Relaxed structures from a DFT study of the gas-phase reaction Al(CH3)3 + SiH3OSiOSiH3 → Al(Si(CH3)(OSiH3)2)(CH3)2; second reactant: a molecular model of a twofold Si, surface modeled: silica

They can include metastable forms and fragments. Learned potentials proposed many of the starting structures.

A free molecule (1 Al, 3 C, 15 H, 2 O and 3 Si atoms, singlet), relaxed in ωB97X-D3(BJ):
24
pbc="F F F"
Al 0.013 1.34 0.021
C 1.54 2.5 0.432
H 1.304 3.258 1.197
H 1.855 3.049 -0.475
H 2.422 1.935 0.778
C -1.822 2.022 0.025
H -1.99 2.758 0.83
H -2.58 1.229 0.128
H -2.03 2.54 -0.929
C 1.915 -1.281 -1.966
H 2.095 -2.367 -2.025
H 2.847 -0.789 -1.647
H 1.662 -0.92 -2.976
Si 0.537 -0.926 -0.772
O 0.976 -1.621 0.704
Si 0.692 -0.905 2.134
H -0.049 0.401 1.9
H 1.945 -0.544 2.837
H -0.189 -1.715 3.006
O -0.778 -1.778 -1.317
Si -2.25 -1.998 -0.635
H -2.591 -3.441 -0.625
H -3.286 -1.252 -1.393
H -2.239 -1.495 0.77

The reactants' complex (1 Al, 3 C, 15 H, 2 O and 3 Si atoms, singlet), relaxed in ωB97X-D3(BJ):
24
pbc="F F F"
Al -0.497 0.03 -1.133
C -0.569 0.602 -2.999
H -1.573 0.459 -3.435
H -0.317 1.671 -3.111
H 0.136 0.034 -3.631
C -0.707 -1.852 -0.626
H -0.658 -2.029 0.461
H 0.05 -2.502 -1.099
H -1.688 -2.227 -0.967
C -1.66 1.301 0
H -1.792 1.384 1.091
H -1.901 2.273 -0.454
H -2.494 0.623 -0.291
Si 0.218 0.111 3.202
H -0.709 -0.875 2.593
H 1.4 -0.589 3.76
H -0.488 0.841 4.285
O 0.722 1.185 2.066
Si 0.627 1.944 0.605
O 1.183 0.559 -0.402
Si 2.416 -0.517 -0.047
H 2.01 -1.432 1.042
H 3.591 0.282 0.374
H 2.701 -1.275 -1.285
